Relaxed structures from a DFT study of Sr on Hf's site next to interstitial H in HfZrO4 (Pc); polar orthorhombic phase, Hf and Zr in alternate (001) planes

They can include metastable forms, forms that only their symmetry keeps from distorting, and reference structures, such as a clean host or a free molecule. Many lattices were held, and may come from another functional. Learned potentials proposed many of the starting structures, and made any amorphous part.

A supercell with the defect (1 H, 15 Hf, 64 O, 1 Sr and 16 Zr atoms, charge -3), relaxed in r2SCAN:
97
Lattice="10.5309 0 -0.0159 -0.0154 5.0511 10.1562 5.2654 -10.1022 -0.008" pbc="T T T"
Hf 5.454 -8.918 -0.007
Hf 8.116 -6.207 0.016
Hf 5.449 -3.891 0.001
Hf 10.717 -3.906 0.049
Hf 2.813 -1.188 -0.001
O 4.056 -4.886 1.219
O 6.669 -0.226 1.214
O 4.069 0.188 1.229
O 9.326 0.178 1.228
O 6.707 -5.256 1.269
O 12.008 -5.226 1.251
O 9.349 -4.89 1.281
O 1.428 -0.198 1.26
O 11.247 -7.869 1.46
O 13.874 -7.25 1.743
O 5.996 -7.938 1.786
O 11.227 -2.869 1.828
O 8.553 -2.161 1.837
O 3.312 -2.144 1.847
O 8.635 -7.236 1.865
O 5.927 -2.927 1.862
Zr 7.682 1.156 2.418
Zr 5.099 -6.233 2.529
Zr 7.763 -3.9 2.548
Zr 5.107 -1.197 2.533
Zr 10.353 -1.181 2.496
Zr 2.483 1.169 2.53
Zr 13.014 -3.882 2.567
Zr 10.475 -6.421 2.691
O 11.911 -7.763 3.729
O 11.627 -5.057 3.728
O 3.979 -4.744 3.738
O 6.507 -5.274 3.82
O 9.079 -4.897 3.829
O 1.23 -0.211 3.8
O 6.546 -0.219 3.797
O 3.904 0.206 3.787
O 9.095 0.218 3.774
O 15.192 -7.345 4.203
O 9.779 -2.16 4.333
O 7.176 -2.885 4.4
O 12.453 -2.837 4.404
O 4.573 -2.139 4.41
O 1.957 2.131 4.391
O 9.752 -7.214 4.561
Hf 10.709 1.147 5.035
Sr 13.234 -6.394 5.097
Hf 8.011 -6.221 5.088
Hf 5.404 -3.905 5.068
Hf 10.649 -3.853 5.066
Hf 8.052 -1.151 5.053
Hf 2.823 -1.141 5.071
Hf 5.558 1.165 5.123
H 7.54 1.436 5.588
O 6.631 -5.244 6.342
O 9.213 -4.809 6.325
O 11.949 -0.188 6.323
O 4.009 0.242 6.325
O 9.329 0.155 6.326
O 11.745 -5.154 6.394
O 14.6 -4.8 6.391
O 6.55 -0.379 6.361
O 11.196 -2.825 6.86
O 8.556 -2.15 6.874
O 3.297 -2.144 6.885
O 0.647 2.168 6.876
O 5.913 -2.927 6.961
O 5.876 2.14 6.979
O 3.24 2.942 6.983
O 8.58 2.925 7.346
Zr 12.99 -3.901 7.544
Zr 10.314 -6.201 7.578
Zr 15.619 -6.213 7.641
Zr 7.696 -3.839 7.596
Zr 5.056 -1.19 7.61
Zr 10.361 -1.173 7.607
Zr 2.447 1.188 7.608
Zr 7.7 1.152 7.571
O 11.775 -5.296 8.865
O 6.5 -5.234 8.908
O 9.104 -4.88 8.861
O 14.39 -4.83 8.9
O 6.485 -0.208 8.9
O 11.74 -0.19 8.888
O 3.833 0.184 8.878
O 9.123 0.209 8.901
O 12.441 -2.87 9.319
O 9.758 -2.215 9.365
O 7.189 -2.86 9.474
O 4.542 -2.181 9.461
O 7.176 2.126 9.539
O 1.917 2.172 9.463
O 4.547 2.868 9.492
O 9.898 2.915 9.61
Hf 10.691 -3.908 10.034
Hf 13.307 -1.19 10.127
Hf 8.089 3.831 10.098

A supercell with the defect (1 H, 15 Hf, 64 O, 1 Sr and 16 Zr atoms, charge -3), relaxed in HSE06:
97
Lattice="10.5309 0 -0.0159 -0.0154 5.0511 10.1562 5.2654 -10.1022 -0.008" pbc="T T T"
Hf 5.453 -8.913 0.002
Hf 8.115 -6.212 0.025
Hf 5.453 -3.88 0.01
Hf 2.813 -1.191 0.006
Hf 10.717 -3.9 0.058
O 4.078 -4.902 1.221
O 6.686 -0.208 1.232
O 4.083 0.175 1.237
O 9.342 0.167 1.239
O 6.725 -5.24 1.278
O 12.031 -5.203 1.251
O 9.365 -4.904 1.286
O 1.442 -0.186 1.269
O 11.261 -7.851 1.459
O 13.885 -7.263 1.729
O 6.008 -7.92 1.771
O 5.942 -2.908 1.849
O 11.239 -2.853 1.816
O 3.327 -2.163 1.83
O 8.567 -2.179 1.828
O 8.646 -7.255 1.85
Zr 7.687 1.165 2.435
Zr 5.098 -6.234 2.536
Zr 5.102 -1.199 2.546
Zr 10.352 -1.184 2.508
Zr 2.478 1.171 2.54
Zr 7.763 -3.897 2.562
Zr 13.015 -3.876 2.577
Zr 10.47 -6.423 2.697
O 11.91 -7.758 3.731
O 11.614 -5.05 3.727
O 3.972 -4.752 3.738
O 6.495 -5.27 3.827
O 9.066 -4.908 3.833
O 1.211 -0.198 3.805
O 6.53 -0.212 3.809
O 3.877 0.184 3.785
O 9.079 0.198 3.776
O 15.17 -7.364 4.182
O 9.767 -2.174 4.321
O 7.167 -2.88 4.385
O 12.445 -2.826 4.384
O 4.563 -2.151 4.396
O 1.941 2.143 4.373
O 9.736 -7.233 4.528
Hf 10.706 1.156 5.043
Sr 13.229 -6.391 5.109
Hf 8.011 -6.226 5.095
Hf 5.399 -3.905 5.078
Hf 10.649 -3.848 5.076
Hf 8.046 -1.156 5.062
Hf 2.82 -1.147 5.083
Hf 5.561 1.172 5.132
H 7.546 1.425 5.582
O 9.221 -4.82 6.332
O 11.959 -0.172 6.329
O 9.335 0.144 6.33
O 4.022 0.231 6.329
O 6.64 -5.235 6.35
O 11.751 -5.137 6.409
O 14.606 -4.805 6.405
O 6.557 -0.37 6.378
O 11.208 -2.803 6.844
O 5.924 -2.914 6.946
O 3.309 -2.156 6.874
O 8.566 -2.167 6.863
O 0.664 2.186 6.861
O 5.893 2.168 6.957
O 3.258 2.927 6.968
O 8.608 2.896 7.319
Zr 10.314 -6.193 7.591
Zr 12.988 -3.894 7.559
Zr 7.691 -3.837 7.603
Zr 5.057 -1.191 7.617
Zr 10.356 -1.174 7.614
Zr 2.446 1.193 7.615
Zr 7.696 1.154 7.574
Zr 15.613 -6.218 7.651
O 11.76 -5.28 8.877
O 6.486 -5.221 8.913
O 9.092 -4.886 8.866
O 14.372 -4.847 8.906
O 6.464 -0.192 8.907
O 11.722 -0.177 8.888
O 3.815 0.172 8.877
O 9.103 0.193 8.902
O 12.432 -2.856 9.306
O 4.532 -2.195 9.442
O 9.753 -2.224 9.355
O 1.908 2.188 9.444
O 7.18 -2.847 9.456
O 7.168 2.143 9.515
O 4.539 2.86 9.474
O 9.886 2.905 9.598
Hf 10.689 -3.898 10.052
Hf 13.308 -1.191 10.133
Hf 8.087 3.828 10.116

A supercell with the defect (1 H, 15 Hf, 64 O, 1 Sr and 16 Zr atoms, charge -3), relaxed in PBEsol:
97
Lattice="10.5309 0 -0.0159 -0.0154 5.0511 10.1562 5.2654 -10.1022 -0.008" pbc="T T T"
Hf 5.455 -8.917 -0.007
Hf 8.117 -6.206 0.017
Hf 5.45 -3.89 0.001
Hf 10.716 -3.906 0.05
Hf 2.813 -1.189 -0.001
O 4.056 -4.886 1.227
O 6.668 -0.225 1.22
O 4.07 0.187 1.237
O 9.326 0.178 1.235
O 6.706 -5.253 1.277
O 12.008 -5.225 1.259
O 9.349 -4.89 1.291
O 1.428 -0.196 1.269
O 11.253 -7.867 1.463
O 13.879 -7.254 1.742
O 6.001 -7.931 1.781
O 11.232 -2.863 1.824
O 3.318 -2.15 1.842
O 8.559 -2.164 1.832
O 8.64 -7.239 1.86
O 5.934 -2.92 1.855
Zr 7.677 1.157 2.418
Zr 5.096 -6.229 2.529
Zr 7.76 -3.898 2.548
Zr 5.103 -1.196 2.532
Zr 10.351 -1.178 2.496
Zr 2.48 1.169 2.53
Zr 13.011 -3.883 2.568
Zr 10.472 -6.423 2.694
O 11.912 -7.757 3.732
O 11.626 -5.058 3.732
O 3.975 -4.745 3.743
O 6.504 -5.271 3.824
O 9.076 -4.896 3.834
O 1.227 -0.21 3.804
O 6.543 -0.216 3.798
O 3.899 0.204 3.791
O 9.093 0.221 3.776
O 15.189 -7.341 4.197
O 9.777 -2.156 4.328
O 7.176 -2.883 4.392
O 12.45 -2.838 4.396
O 4.572 -2.138 4.402
O 1.955 2.131 4.382
O 9.748 -7.217 4.548
Hf 10.709 1.151 5.035
Sr 13.233 -6.394 5.103
Hf 8.011 -6.221 5.088
Hf 5.404 -3.904 5.068
Hf 10.648 -3.851 5.066
Hf 2.822 -1.141 5.07
Hf 8.053 -1.144 5.053
Hf 5.559 1.164 5.122
H 7.548 1.419 5.574
O 9.214 -4.812 6.333
O 11.947 -0.187 6.331
O 4.008 0.241 6.334
O 9.328 0.156 6.335
O 6.632 -5.242 6.351
O 11.747 -5.151 6.4
O 14.6 -4.803 6.4
O 6.548 -0.379 6.371
O 11.203 -2.82 6.856
O 8.561 -2.154 6.87
O 3.3 -2.15 6.879
O 0.657 2.175 6.87
O 5.915 -2.923 6.957
O 5.887 2.149 6.965
O 3.248 2.935 6.977
O 8.595 2.907 7.331
Zr 12.987 -3.902 7.544
Zr 10.311 -6.2 7.579
Zr 15.616 -6.213 7.642
Zr 7.69 -3.839 7.596
Zr 5.048 -1.189 7.61
Zr 10.359 -1.174 7.607
Zr 7.695 1.145 7.571
Zr 2.443 1.187 7.609
O 11.774 -5.297 8.867
O 6.498 -5.234 8.913
O 9.1 -4.88 8.865
O 14.386 -4.833 8.903
O 6.48 -0.209 8.905
O 11.737 -0.191 8.892
O 3.829 0.184 8.883
O 9.12 0.208 8.906
O 12.441 -2.873 9.316
O 9.76 -2.213 9.363
O 7.19 -2.861 9.467
O 4.539 -2.181 9.454
O 7.175 2.127 9.524
O 1.917 2.17 9.457
O 4.547 2.869 9.482
O 9.897 2.915 9.602
Hf 10.692 -3.909 10.034
Hf 13.307 -1.191 10.128
Hf 8.09 3.831 10.1

A supercell with the defect (1 H, 15 Hf, 64 O, 1 Sr and 16 Zr atoms, charge -3), relaxed in RPBE:
97
Lattice="10.5309 0 -0.0159 -0.0154 5.0511 10.1562 5.2654 -10.1022 -0.008" pbc="T T T"
Hf 8.117 -6.205 0.008
Hf 5.446 -3.897 -0.008
Hf 10.716 -3.91 0.041
O 4.033 -4.869 1.222
O 6.65 -0.245 1.2
O 4.054 0.203 1.224
O 9.31 0.187 1.22
O 6.686 -5.274 1.266
O 11.985 -5.247 1.258
O 9.331 -4.877 1.28
O 1.413 -0.21 1.254
O 11.24 -7.878 1.458
O 5.987 -7.95 1.806
O 13.87 -7.243 1.763
O 11.216 -2.878 1.847
O 8.63 -7.222 1.891
O 5.916 -2.94 1.88
O 3.299 -2.131 1.869
O 8.543 -2.148 1.856
Zr 7.67 1.147 2.397
Zr 5.092 -6.23 2.522
Zr 7.759 -3.904 2.534
Zr 5.102 -1.195 2.517
Zr 10.351 -1.176 2.484
Zr 2.484 1.164 2.518
Zr 13.012 -3.888 2.56
Zr 10.481 -6.421 2.687
O 11.916 -7.766 3.724
O 11.643 -5.068 3.727
O 3.977 -4.74 3.736
O 6.515 -5.28 3.807
O 9.091 -4.883 3.817
O 1.243 -0.224 3.789
O 6.556 -0.227 3.779
O 3.923 0.228 3.781
O 9.103 0.25 3.766
O 15.22 -7.308 4.232
O 9.802 -2.131 4.348
O 7.197 -2.901 4.413
O 12.47 -2.856 4.422
O 4.591 -2.12 4.419
O 1.982 2.109 4.407
O 9.78 -7.185 4.597
Hf 8.055 -1.145 5.042
Hf 10.711 1.149 5.024
Sr 13.236 -6.408 5.09
Hf 8.011 -6.219 5.079
Hf 5.404 -3.904 5.057
Hf 10.65 -3.853 5.056
Hf 2.825 -1.138 5.059
Hf 5.558 1.163 5.119
H 7.535 1.44 5.588
O 6.619 -5.254 6.337
O 9.201 -4.797 6.32
O 11.934 -0.203 6.321
O 9.317 0.172 6.325
O 3.994 0.252 6.325
O 11.74 -5.174 6.379
O 14.586 -4.801 6.377
O 6.541 -0.389 6.351
O 11.185 -2.844 6.883
O 3.287 -2.138 6.9
O 8.546 -2.137 6.891
O 11.165 2.156 6.883
O 5.9 -2.938 6.983
O 5.864 2.116 7.01
O 3.224 2.951 7.006
O 8.559 2.938 7.365
Zr 12.987 -3.911 7.527
Zr 10.311 -6.205 7.563
Zr 15.615 -6.21 7.629
Zr 7.694 -3.84 7.587
Zr 5.049 -1.189 7.604
Zr 10.358 -1.17 7.595
Zr 7.699 1.147 7.568
Zr 2.442 1.183 7.6
O 11.786 -5.317 8.846
O 9.111 -4.871 8.848
O 6.51 -5.251 8.895
O 14.402 -4.814 8.886
O 6.5 -0.228 8.889
O 11.75 -0.208 8.881
O 3.843 0.197 8.873
O 9.137 0.224 8.893
O 12.463 -2.896 9.328
O 9.773 -2.198 9.372
O 7.21 -2.883 9.49
O 4.56 -2.158 9.478
O 1.937 2.145 9.482
O 4.568 2.887 9.508
O 7.197 2.096 9.564
O 9.919 2.932 9.618
Hf 10.693 -3.914 10.013
Hf 5.441 -3.869 10.14
Hf 13.304 -1.194 10.122
Hf 8.091 3.828 10.082
Hf 2.797 3.862 10.145
